Relaxed surfaces of Ru3Ir (P63/mmc)

Miller indices refer to the conventional cell with roughly a = 5.4 Å, c = 4.3 Å. A slab's termination, or an adsorbate's site, needn't be the most stable one. Unless it was free, the lattice is the bulk crystal's, which may come from another functional.

A (0001) slab (4 Ir and 12 Ru atoms), relaxed in r2SCAN:
16
Lattice="5.4254 0 0 -2.7127 4.6986 0 0 0 20.8469" pbc="T T F"
Ru 1.312 0.757 7.269
Ru 4.114 0.757 7.269
Ir 0 3.132 7.269
Ru 2.713 3.184 7.269
Ir 2.713 1.566 9.343
Ru 0 1.565 9.352
Ru -1.358 3.916 9.352
Ru 1.358 3.916 9.352
Ru 1.355 0.782 11.495
Ru 4.07 0.782 11.495
Ir 0 3.132 11.504
Ru 2.713 3.134 11.495
Ru 0 1.515 13.578
Ir 2.713 1.566 13.578
Ru -1.401 3.941 13.578
Ru 1.401 3.941 13.578

A (0001) slab with H2O added as an adsorbate (2 H, 12 Ir, 1 O and 36 Ru atoms), relaxed in r2SCAN with the first 24 atoms held:
51
Lattice="0 9.3971 0 -8.1382 4.6986 0 0 0 20.8469" pbc="T T F"
Ru -1.312 0.757 6.019
Ir -5.425 3.132 6.019
Ir 0 3.132 6.019
Ru -2.713 3.184 6.019
Ru -6.827 5.456 6.019
Ru -4.024 5.456 6.019
Ru -1.401 5.456 6.019
Ir -2.713 7.831 6.019
Ru -5.425 7.883 6.019
Ru 0 7.883 6.019
Ru -6.737 10.154 6.019
Ru -4.114 10.154 6.019
Ir -2.713 1.566 8.093
Ru 0 1.565 8.102
Ru -6.783 3.916 8.102
Ru -4.068 3.916 8.102
Ru -1.358 3.916 8.102
Ir -5.425 6.265 8.093
Ru -2.713 6.263 8.102
Ir 0 6.265 8.093
Ru -6.781 8.615 8.102
Ru -4.07 8.615 8.102
Ru -1.355 8.615 8.102
Ru -5.425 10.962 8.102
Ru -1.354 0.785 10.237
Ru -2.716 3.133 10.25
Ru -6.782 5.487 10.243
Ru -4.067 5.481 10.24
Ru -1.358 5.486 10.25
Ru -5.429 7.83 10.243
Ru -0.001 7.83 10.243
Ru -6.782 10.179 10.237
Ru -4.068 10.182 10.243
Ir -5.419 3.134 10.253
Ir -0.003 3.135 10.262
Ir -2.71 7.826 10.253
Ru -6.811 3.934 12.315
Ru -4.059 3.933 12.311
Ru -8.131 6.206 12.311
Ru -2.722 6.25 12.311
Ir -5.426 6.266 12.324
Ru -6.726 8.639 12.31
Ru -4.098 8.632 12.315
Ru -1.32 8.639 12.317
Ru -5.428 10.922 12.316
Ir -2.716 10.941 12.318
Ir -8.119 10.98 12.318
Ru -1.376 3.928 12.361
O -1.43 3.944 14.613
H -1.358 3.01 14.853
H -0.595 4.358 14.874

A (0001) slab with H2O added as an adsorbate (2 H, 12 Ir, 1 O and 36 Ru atoms), relaxed in r2SCAN with the first 24 atoms held:
51
Lattice="0 9.3971 0 -8.1382 4.6986 0 0 0 20.8469" pbc="T T F"
Ru -1.312 0.757 6.019
Ir -5.425 3.132 6.019
Ir 0 3.132 6.019
Ru -2.713 3.184 6.019
Ru -6.827 5.456 6.019
Ru -4.024 5.456 6.019
Ru -1.401 5.456 6.019
Ir -2.713 7.831 6.019
Ru -5.425 7.883 6.019
Ru 0 7.883 6.019
Ru -6.737 10.154 6.019
Ru -4.114 10.154 6.019
Ir -2.713 1.566 8.093
Ru 0 1.565 8.102
Ru -6.783 3.916 8.102
Ru -4.068 3.916 8.102
Ru -1.358 3.916 8.102
Ir -5.425 6.265 8.093
Ru -2.713 6.263 8.102
Ir 0 6.265 8.093
Ru -6.781 8.615 8.102
Ru -4.07 8.615 8.102
Ru -1.355 8.615 8.102
Ru -5.425 10.962 8.102
Ru -1.351 0.783 10.245
Ir -5.426 3.136 10.247
Ru -2.716 3.137 10.244
Ru -1.361 5.481 10.242
Ir -8.135 7.828 10.247
Ir -2.715 7.83 10.245
Ru -6.779 10.175 10.244
Ru -4.072 10.176 10.242
Ru -8.136 12.534 10.245
Ru -6.783 5.481 10.259
Ru -4.069 5.48 10.256
Ru -5.426 7.831 10.257
Ru -0.027 1.52 12.313
Ru -4.015 3.915 12.312
Ru -1.387 3.935 12.319
Ru -2.685 6.218 12.311
Ir -0.001 6.263 12.319
Ru -1.329 8.629 12.32
Ru -6.754 8.661 12.313
Ru -4.096 8.661 12.311
Ru -5.424 10.927 12.32
Ir -2.715 10.963 12.319
Ru -6.835 13.312 12.313
Ir -5.429 6.262 12.359
O -5.4 6.267 14.659
H -4.55 5.845 14.856
H -5.278 7.206 14.863

A (0001) slab with NH3 added as an adsorbate (3 H, 12 Ir, 1 N and 36 Ru atoms), relaxed in r2SCAN with the first 24 atoms held:
52
Lattice="0 9.3971 0 -8.1382 4.6986 0 0 0 20.8469" pbc="T T F"
Ru -1.312 0.757 6.019
Ir -5.425 3.132 6.019
Ir 0 3.132 6.019
Ru -2.713 3.184 6.019
Ru -6.827 5.456 6.019
Ru -4.024 5.456 6.019
Ru -1.401 5.456 6.019
Ir -2.713 7.831 6.019
Ru -5.425 7.883 6.019
Ru 0 7.883 6.019
Ru -6.737 10.154 6.019
Ru -4.114 10.154 6.019
Ir -2.713 1.566 8.093
Ru 0 1.565 8.102
Ru -6.783 3.916 8.102
Ru -4.068 3.916 8.102
Ru -1.358 3.916 8.102
Ir -5.425 6.265 8.093
Ru -2.713 6.263 8.102
Ir 0 6.265 8.093
Ru -6.781 8.615 8.102
Ru -4.07 8.615 8.102
Ru -1.355 8.615 8.102
Ru -5.425 10.962 8.102
Ru -1.354 0.785 10.249
Ru -2.712 3.13 10.245
Ru -6.785 5.48 10.236
Ru -4.067 5.486 10.245
Ru -1.358 5.484 10.233
Ru -5.421 7.831 10.245
Ru -6.783 10.182 10.245
Ru -4.068 10.177 10.233
Ru -8.135 12.531 10.249
Ir -0.003 3.127 10.251
Ir -2.71 7.832 10.259
Ir -5.431 12.53 10.251
Ir -2.732 1.585 12.316
Ru -6.788 3.936 12.307
Ru -4.044 3.931 12.316
Ru -1.39 3.94 12.315
Ru -8.124 6.25 12.307
Ru -2.719 6.201 12.306
Ir -5.426 6.265 12.324
Ru -6.756 8.628 12.316
Ru -4.128 8.641 12.306
Ir -8.131 10.937 12.316
Ru -5.421 10.922 12.315
Ru -1.343 8.622 12.39
N -1.34 8.623 14.577
H -2.165 8.147 14.925
H -0.518 8.144 14.927
H -1.344 9.575 14.927

A (0001) slab with NH3 added as an adsorbate (3 H, 12 Ir, 1 N and 36 Ru atoms), relaxed in r2SCAN with the first 24 atoms held:
52
Lattice="0 9.3971 0 -8.1382 4.6986 0 0 0 20.8469" pbc="T T F"
Ru -1.312 0.757 6.019
Ir -5.425 3.132 6.019
Ir 0 3.132 6.019
Ru -2.713 3.184 6.019
Ru -6.827 5.456 6.019
Ru -4.024 5.456 6.019
Ru -1.401 5.456 6.019
Ir -2.713 7.831 6.019
Ru -5.425 7.883 6.019
Ru 0 7.883 6.019
Ru -6.737 10.154 6.019
Ru -4.114 10.154 6.019
Ir -2.713 1.566 8.093
Ru 0 1.565 8.102
Ru -6.783 3.916 8.102
Ru -4.068 3.916 8.102
Ru -1.358 3.916 8.102
Ir -5.425 6.265 8.093
Ru -2.713 6.263 8.102
Ir 0 6.265 8.093
Ru -6.781 8.615 8.102
Ru -4.07 8.615 8.102
Ru -1.355 8.615 8.102
Ru -5.425 10.962 8.102
Ru -1.351 0.783 10.245
Ir -5.425 3.138 10.243
Ru -2.715 3.137 10.245
Ru -1.362 5.482 10.245
Ir -8.134 7.828 10.243
Ir -2.717 7.828 10.243
Ru -6.779 10.175 10.245
Ru -4.072 10.176 10.245
Ru -8.135 12.534 10.245
Ru -6.783 5.481 10.256
Ru -4.068 5.481 10.255
Ru -5.425 7.832 10.255
Ru -0.033 1.518 12.309
Ir -2.713 1.566 12.322
Ru -4.011 3.91 12.309
Ru -1.384 3.931 12.32
Ru -2.679 6.218 12.308
Ir 0 6.265 12.322
Ru -1.329 8.63 12.32
Ru -6.758 8.667 12.309
Ru -4.093 8.667 12.309
Ru -5.425 10.932 12.32
Ru -6.84 13.308 12.309
Ir -5.425 6.265 12.387
N -5.42 6.267 14.56
H -6.237 5.776 14.911
H -4.585 5.805 14.906
H -5.435 7.22 14.907
